Relaxed surfaces of Ho3HfRh4 (P4/mmm)

Miller indices refer to the conventional cell with roughly a = 3.3 Å, c = 13.9 Å. A slab's termination, or an adsorbate's site, needn't be the most stable one. Unless it was free, the lattice is the bulk crystal's, which may come from another functional.

A (103) slab (8 Hf, 24 Ho and 32 Rh atoms), relaxed in r2SCAN:
64
Lattice="6.6492 0 0 0 16.8937 0 0 0 26.0734" pbc="T T F"
Ho 0 16.613 7.8
Rh 1.494 14.133 8.149
Rh 5.155 14.133 8.149
Ho 0 11.862 8.286
Ho 3.325 12.033 8.351
Rh 1.684 9.562 9.044
Rh 4.965 9.562 9.044
Hf 0 7.495 9.21
Hf 3.325 7.481 9.215
Ho 3.325 2.959 9.404
Ho 0 3.044 9.524
Rh 1.674 5.362 9.697
Rh 4.975 5.362 9.697
Ho 3.325 15.219 9.849
Rh 1.539 0.639 9.863
Rh 5.11 0.639 9.863
Ho 0 14.764 10.418
Rh 1.676 12.497 10.653
Rh 4.974 12.497 10.653
Ho 0 10.178 11.201
Ho 3.325 10.187 11.202
Rh 1.651 7.733 11.48
Rh 4.998 7.733 11.48
Hf 0 5.54 11.792
Hf 3.325 5.515 11.777
Rh 1.675 3.298 12.014
Rh 4.974 3.298 12.014
Ho 3.325 0.867 12.119
Ho 0 0.864 12.177
Rh 1.692 15.384 12.56
Rh 4.958 15.384 12.56
Ho 3.325 13.084 12.858
Ho 0 12.852 13.216
Rh 1.633 10.552 13.513
Rh 5.016 10.552 13.513
Ho 3.325 8.179 13.896
Ho 0 8.176 13.954
Rh 1.65 5.745 14.06
Rh 5 5.745 14.06
Hf 0 3.528 14.296
Hf 3.325 3.502 14.281
Rh 1.673 1.31 14.593
Rh 4.976 1.31 14.593
Ho 0 15.749 14.872
Ho 3.325 15.758 14.873
Rh 1.649 13.44 15.42
Rh 5 13.44 15.42
Ho 3.325 11.172 15.656
Rh 1.786 8.404 16.211
Rh 4.863 8.404 16.211
Ho 0 10.717 16.224
Rh 1.65 3.681 16.376
Rh 4.999 3.681 16.376
Ho 3.325 5.998 16.549
Ho 0 6.084 16.669
Hf 3.325 1.547 16.863
Hf 0 1.561 16.858
Rh 1.64 16.375 17.029
Rh 5.009 16.375 17.029
Ho 0 13.903 17.722
Ho 3.325 14.074 17.788
Rh 1.831 11.803 17.924
Rh 4.819 11.803 17.924
Ho 3.325 9.323 18.274
